Relaxed structures from a DFT study of these cases:
- Zn on Mo's site in MoSi2 (I4/mmm)
- Zn on Si's site in MoSi2 (I4/mmm)

They can include metastable forms and reference structures, such as a clean host or a free molecule. Learned potentials proposed many of the starting structures, and made any amorphous part.

A periodic cell (Mo74Si150Zn), relaxed in r2SCAN:
225
Lattice="-16.0086 0 0 0 16.0086 0 -8.0043 8.0043 -11.7282" pbc="T T T"
Si -19.202 9.615 -10.435
Si -16.009 9.607 -10.441
Si -12.816 9.615 -10.435
Si -22.362 9.655 -10.437
Si -9.655 9.655 -10.437
Si -22.402 12.816 -10.435
Si -19.201 12.817 -10.441
Si -16.009 12.81 -10.441
Si -12.817 12.817 -10.441
Si -9.615 12.816 -10.435
Si -22.41 16.009 -10.441
Si -19.207 16.009 -10.441
Si -16.009 16.009 -10.44
Si -12.81 16.009 -10.441
Si -9.607 16.009 -10.441
Si -22.402 19.202 -10.435
Si -19.201 19.201 -10.441
Si -16.009 19.207 -10.441
Si -12.817 19.201 -10.441
Si -9.615 19.202 -10.435
Si -22.362 22.362 -10.437
Si -19.202 22.402 -10.435
Si -16.009 22.41 -10.441
Si -12.816 22.402 -10.435
Si -9.655 22.362 -10.437
Si -20.805 8.004 -9.114
Si -17.609 8.004 -9.104
Si -14.409 8.004 -9.104
Si -11.212 8.004 -9.114
Si -8.004 8.004 -9.062
Si -20.8 11.217 -9.101
Si -17.606 11.209 -9.106
Si -14.411 11.209 -9.106
Si -11.217 11.217 -9.101
Si -8.004 11.212 -9.114
Si -20.808 14.411 -9.106
Si -17.608 14.409 -9.105
Si -14.409 14.409 -9.105
Si -11.209 14.411 -9.106
Si -8.004 14.409 -9.104
Si -20.808 17.606 -9.106
Si -17.608 17.608 -9.105
Si -14.409 17.608 -9.105
Si -11.209 17.606 -9.106
Si -8.004 17.609 -9.104
Si -20.8 20.8 -9.101
Si -17.606 20.808 -9.106
Si -14.411 20.808 -9.106
Si -11.217 20.8 -9.101
Si -8.004 20.805 -9.114
Mo -19.211 6.402 -7.818
Mo -16.009 6.403 -7.819
Mo -12.807 6.402 -7.818
Mo -9.604 6.405 -7.832
Mo -6.405 6.405 -7.832
Mo -19.211 9.606 -7.818
Mo -16.009 9.605 -7.819
Mo -12.807 9.606 -7.818
Mo -9.604 9.604 -7.832
Mo -6.405 9.604 -7.832
Mo -19.21 12.808 -7.819
Mo -16.009 12.809 -7.815
Mo -12.808 12.808 -7.819
Mo -9.606 12.807 -7.818
Mo -6.402 12.807 -7.818
Mo -19.208 16.009 -7.815
Mo -16.009 16.009 -7.81
Mo -12.809 16.009 -7.815
Mo -9.605 16.009 -7.819
Mo -6.403 16.009 -7.819
Mo -19.21 19.21 -7.819
Mo -16.009 19.208 -7.815
Mo -12.808 19.21 -7.819
Mo -9.606 19.211 -7.818
Mo -6.402 19.211 -7.818
Si -17.61 4.803 -6.531
Si -14.407 4.803 -6.531
Si -11.205 4.803 -6.53
Si -8.004 4.797 -6.531
Si -4.803 4.803 -6.53
Si -17.609 8.004 -6.531
Si -14.408 8.004 -6.531
Si -11.211 8.004 -6.531
Si -8.004 8.004 -6.527
Si -4.797 8.004 -6.531
Si -17.61 11.206 -6.531
Si -14.407 11.206 -6.531
Si -11.205 11.205 -6.53
Si -8.004 11.211 -6.531
Si -4.803 11.205 -6.53
Si -17.61 14.407 -6.529
Si -14.407 14.407 -6.529
Si -11.206 14.407 -6.531
Si -8.004 14.408 -6.531
Si -4.803 14.407 -6.531
Si -17.61 17.61 -6.529
Si -14.407 17.61 -6.529
Si -11.206 17.61 -6.531
Si -8.004 17.609 -6.531
Si -4.803 17.61 -6.531
Si -19.21 6.403 -5.197
Si -16.009 6.404 -5.198
Si -12.807 6.403 -5.197
Si -9.606 6.403 -5.2
Si -6.403 6.403 -5.2
Si -19.21 9.606 -5.197
Si -16.009 9.605 -5.198
Si -12.807 9.606 -5.197
Si -9.606 9.606 -5.2
Si -6.403 9.606 -5.2
Si -19.21 12.807 -5.199
Si -16.009 12.802 -5.197
Si -12.807 12.807 -5.199
Si -9.606 12.807 -5.197
Si -6.403 12.807 -5.197
Si -19.216 16.009 -5.197
Si -16.009 16.009 -5.201
Si -12.802 16.009 -5.197
Si -9.605 16.009 -5.198
Si -6.404 16.009 -5.198
Si -19.21 19.21 -5.199
Si -16.009 19.216 -5.197
Si -12.807 19.21 -5.199
Si -9.606 19.21 -5.197
Si -6.403 19.21 -5.197
Mo -17.611 4.802 -3.91
Mo -14.407 4.802 -3.91
Mo -11.205 4.803 -3.91
Mo -8.004 4.805 -3.913
Mo -4.803 4.803 -3.91
Mo -17.61 8.004 -3.909
Mo -14.407 8.004 -3.909
Mo -11.204 8.004 -3.913
Mo -8.004 8.004 -3.919
Mo -4.805 8.004 -3.913
Mo -17.611 11.206 -3.91
Mo -14.407 11.206 -3.91
Mo -11.205 11.205 -3.91
Mo -8.004 11.204 -3.913
Mo -4.803 11.205 -3.91
Mo -17.608 14.409 -3.896
Mo -14.409 14.409 -3.896
Mo -11.206 14.407 -3.91
Mo -8.004 14.407 -3.909
Mo -4.802 14.407 -3.91
Mo -17.608 17.608 -3.896
Mo -14.409 17.608 -3.896
Mo -11.206 17.611 -3.91
Mo -8.004 17.61 -3.909
Mo -4.802 17.611 -3.91
Si -16.009 16.009 -2.666
Si -16.009 3.208 -2.614
Si -12.796 3.213 -2.628
Si -9.601 3.204 -2.623
Si -6.407 3.204 -2.623
Si -3.213 3.213 -2.628
Si -16.009 6.404 -2.624
Si -12.804 6.407 -2.623
Si -9.603 6.405 -2.624
Si -6.405 6.405 -2.624
Si -3.204 6.407 -2.623
Si -16.009 9.604 -2.624
Si -12.804 9.601 -2.623
Si -9.603 9.603 -2.624
Si -6.405 9.603 -2.624
Si -3.204 9.601 -2.623
Si -16.009 12.801 -2.614
Si -12.796 12.796 -2.628
Si -9.601 12.804 -2.623
Si -6.407 12.804 -2.623
Si -3.213 12.796 -2.628
Si -12.801 16.009 -2.614
Si -9.604 16.009 -2.624
Si -6.404 16.009 -2.624
Si -3.208 16.009 -2.614
Si -11.197 1.611 -1.293
Si -8.004 1.603 -1.287
Si -4.811 1.611 -1.293
Si -14.358 1.651 -1.291
Si -1.651 1.651 -1.291
Si -14.398 4.811 -1.293
Si -11.196 4.812 -1.287
Si -8.004 4.806 -1.287
Si -4.812 4.812 -1.287
Si -1.611 4.811 -1.293
Si -14.406 8.004 -1.287
Si -11.203 8.004 -1.287
Si -8.004 8.004 -1.289
Si -4.806 8.004 -1.287
Si -1.603 8.004 -1.287
Si -14.398 11.197 -1.293
Si -11.196 11.196 -1.287
Si -8.004 11.203 -1.287
Si -4.812 11.196 -1.287
Si -1.611 11.197 -1.293
Si -14.358 14.358 -1.291
Si -11.197 14.398 -1.293
Si -8.004 14.406 -1.287
Si -4.811 14.398 -1.293
Si -1.651 14.358 -1.291
Mo -12.81 0 0
Mo -9.62 0 0
Mo -6.389 0 0
Mo -3.198 0 0
Zn 0 0 0
Mo -12.796 3.213 0
Mo -9.603 3.203 0
Mo -6.406 3.203 0
Mo -3.213 3.213 0
Mo 0 3.198 0
Mo -12.805 6.406 0
Mo -9.603 6.406 0
Mo -6.406 6.406 0
Mo -3.203 6.406 0
Mo 0 6.389 0
Mo -12.805 9.603 0
Mo -9.603 9.603 0
Mo -6.406 9.603 0
Mo -3.203 9.603 0
Mo 0 9.62 0
Mo -12.796 12.796 0
Mo -9.603 12.805 0
Mo -6.406 12.805 0
Mo -3.213 12.796 0
Mo 0 12.81 0

A periodic cell (Mo75Si149Zn), relaxed in r2SCAN:
225
Lattice="-16.0086 0 0 0 16.0086 0 -8.0043 8.0043 -11.7282" pbc="T T T"
Mo -23.974 8.043 -11.695
Mo -11.245 8.043 -11.695
Mo -23.974 20.772 -11.695
Mo -11.245 20.772 -11.695
Si -9.605 22.412 -10.494
Si -22.417 9.6 -10.437
Si -19.212 9.603 -10.44
Si -16.007 9.603 -10.44
Si -12.802 9.6 -10.437
Si -9.605 9.602 -10.436
Si -22.414 12.805 -10.44
Si -19.211 12.806 -10.441
Si -16.008 12.806 -10.441
Si -12.805 12.805 -10.44
Si -9.605 12.805 -10.439
Si -22.414 16.011 -10.44
Si -19.211 16.009 -10.441
Si -16.008 16.009 -10.441
Si -12.805 16.011 -10.44
Si -9.605 16.01 -10.439
Si -22.417 19.215 -10.437
Si -19.212 19.212 -10.44
Si -16.007 19.212 -10.44
Si -12.802 19.215 -10.437
Si -9.605 19.214 -10.436
Si -22.415 22.412 -10.436
Si -19.212 22.412 -10.439
Si -16.007 22.412 -10.439
Si -12.804 22.412 -10.436
Si -20.813 8.004 -9.107
Si -17.609 8.004 -9.107
Si -14.406 8.004 -9.107
Si -11.203 8.001 -9.11
Si -8.008 8.001 -9.11
Si -20.812 11.205 -9.108
Si -17.609 11.205 -9.108
Si -14.407 11.205 -9.108
Si -11.206 11.204 -9.107
Si -8.004 11.204 -9.107
Si -20.812 14.408 -9.108
Si -17.609 14.408 -9.108
Si -14.407 14.408 -9.108
Si -11.206 14.408 -9.107
Si -8.005 14.408 -9.107
Si -20.812 17.61 -9.108
Si -17.609 17.61 -9.108
Si -14.407 17.61 -9.108
Si -11.206 17.611 -9.107
Si -8.004 17.611 -9.107
Si -20.813 20.811 -9.107
Si -17.609 20.811 -9.107
Si -14.406 20.811 -9.107
Si -11.203 20.815 -9.11
Si -8.008 20.815 -9.11
Mo -19.209 6.403 -7.817
Mo -16.01 6.403 -7.817
Mo -12.81 6.403 -7.811
Mo -9.605 6.403 -7.822
Mo -6.4 6.403 -7.811
Mo -19.21 9.605 -7.819
Mo -16.009 9.605 -7.819
Mo -12.81 9.608 -7.814
Mo -9.605 9.608 -7.811
Mo -6.4 9.608 -7.814
Mo -19.213 12.805 -7.825
Mo -16.006 12.805 -7.825
Mo -12.806 12.807 -7.819
Mo -9.605 12.808 -7.817
Mo -6.404 12.807 -7.819
Mo -19.213 16.011 -7.825
Mo -16.006 16.011 -7.825
Mo -12.806 16.008 -7.819
Mo -9.605 16.008 -7.817
Mo -6.404 16.008 -7.819
Mo -19.21 19.211 -7.819
Mo -16.009 19.211 -7.819
Mo -12.81 19.207 -7.814
Mo -9.605 19.207 -7.811
Mo -6.4 19.207 -7.814
Si -17.609 4.802 -6.53
Si -14.408 4.802 -6.529
Si -11.207 4.802 -6.532
Si -8.003 4.802 -6.532
Si -4.803 4.802 -6.529
Si -17.609 8.005 -6.53
Si -14.408 8.005 -6.529
Si -11.207 8.005 -6.532
Si -8.003 8.005 -6.532
Si -4.803 8.005 -6.529
Si -17.609 11.207 -6.531
Si -14.408 11.206 -6.53
Si -11.206 11.206 -6.529
Si -8.004 11.206 -6.529
Si -4.802 11.206 -6.53
Si -17.609 14.408 -6.536
Si -14.409 14.408 -6.531
Si -11.207 14.408 -6.53
Si -8.004 14.408 -6.53
Si -4.802 14.408 -6.531
Si -17.609 17.609 -6.531
Si -14.408 17.609 -6.53
Si -11.206 17.61 -6.529
Si -8.004 17.61 -6.529
Si -4.802 17.609 -6.53
Si -19.21 6.403 -5.197
Si -16.009 6.403 -5.197
Si -12.808 6.403 -5.197
Si -9.605 6.403 -5.2
Si -6.402 6.403 -5.197
Si -19.21 9.606 -5.197
Si -16.009 9.606 -5.197
Si -12.809 9.607 -5.196
Si -9.605 9.606 -5.197
Si -6.401 9.607 -5.196
Si -19.21 12.807 -5.201
Si -16.009 12.807 -5.201
Si -12.808 12.808 -5.197
Si -9.605 12.808 -5.197
Si -6.402 12.808 -5.197
Si -19.21 16.008 -5.201
Si -16.009 16.008 -5.201
Si -12.808 16.008 -5.197
Si -9.605 16.008 -5.197
Si -6.402 16.008 -5.197
Si -19.21 19.209 -5.197
Si -16.009 19.209 -5.197
Si -12.809 19.208 -5.196
Si -9.605 19.209 -5.197
Si -6.401 19.208 -5.196
Mo -17.609 14.408 -3.975
Mo -17.609 4.805 -3.909
Mo -14.408 4.803 -3.908
Mo -11.206 4.803 -3.909
Mo -8.004 4.803 -3.909
Mo -4.802 4.803 -3.908
Mo -17.609 8.002 -3.909
Mo -14.408 8.004 -3.908
Mo -11.206 8.004 -3.909
Mo -8.004 8.004 -3.909
Mo -4.802 8.004 -3.908
Mo -17.609 11.199 -3.915
Mo -14.408 11.206 -3.911
Mo -11.206 11.207 -3.908
Mo -8.004 11.207 -3.908
Mo -4.803 11.206 -3.911
Mo -14.4 14.408 -3.915
Mo -11.204 14.408 -3.909
Mo -8.006 14.408 -3.909
Mo -4.81 14.408 -3.915
Mo -17.609 17.617 -3.915
Mo -14.408 17.61 -3.911
Mo -11.206 17.609 -3.908
Mo -8.004 17.609 -3.908
Mo -4.803 17.61 -3.911
Si -16.014 3.195 -2.618
Si -12.808 3.2 -2.621
Si -9.605 3.2 -2.621
Si -6.402 3.2 -2.621
Si -3.197 3.195 -2.618
Si -16.01 6.403 -2.619
Si -12.808 6.403 -2.621
Si -9.605 6.403 -2.621
Si -6.402 6.403 -2.621
Si -3.2 6.403 -2.619
Si -16.014 9.612 -2.618
Si -12.808 9.607 -2.621
Si -9.605 9.607 -2.621
Si -6.402 9.607 -2.621
Si -3.197 9.612 -2.618
Si -16.031 12.829 -2.617
Si -12.814 12.812 -2.618
Si -9.605 12.808 -2.619
Si -6.397 12.812 -2.618
Si -3.18 12.829 -2.617
Si -16.031 15.986 -2.617
Si -12.814 16.004 -2.618
Si -9.605 16.007 -2.619
Si -6.397 16.004 -2.618
Si -3.18 15.986 -2.617
Si -14.409 1.6 -1.29
Si -11.208 1.598 -1.289
Si -8.002 1.598 -1.289
Si -4.801 1.6 -1.29
Si -1.601 1.569 -1.282
Si -14.411 4.801 -1.289
Si -11.207 4.801 -1.289
Si -8.003 4.801 -1.289
Si -4.8 4.801 -1.289
Si -1.601 4.799 -1.288
Si -14.411 8.006 -1.289
Si -11.207 8.005 -1.289
Si -8.003 8.005 -1.289
Si -4.8 8.006 -1.289
Si -1.601 8.008 -1.288
Si -14.409 11.207 -1.29
Si -11.208 11.209 -1.289
Si -8.002 11.209 -1.289
Si -4.801 11.207 -1.29
Si -1.601 11.238 -1.282
Si -14.439 14.408 -1.282
Si -11.21 14.408 -1.288
Si -8 14.408 -1.288
Si -4.771 14.408 -1.282
Zn -1.601 14.408 -1.318
Mo -12.799 -0.001 0.001
Mo -9.605 0 0.001
Mo -6.411 -0.001 0.001
Mo -12.806 3.203 0
Mo -9.605 3.201 -0.001
Mo -6.405 3.203 0
Mo -3.201 3.21 0.001
Mo -0.001 3.21 0.001
Mo -12.807 6.403 -0.001
Mo -9.605 6.403 -0.002
Mo -6.403 6.403 -0.001
Mo -3.202 6.403 0.001
Mo 0 6.403 0.001
Mo -12.806 9.604 0
Mo -9.605 9.606 -0.001
Mo -6.405 9.604 0
Mo -3.201 9.597 0.001
Mo -0.001 9.597 0.001
Mo -12.799 12.808 0.001
Mo -9.605 12.807 0.001
Mo -6.411 12.808 0.001
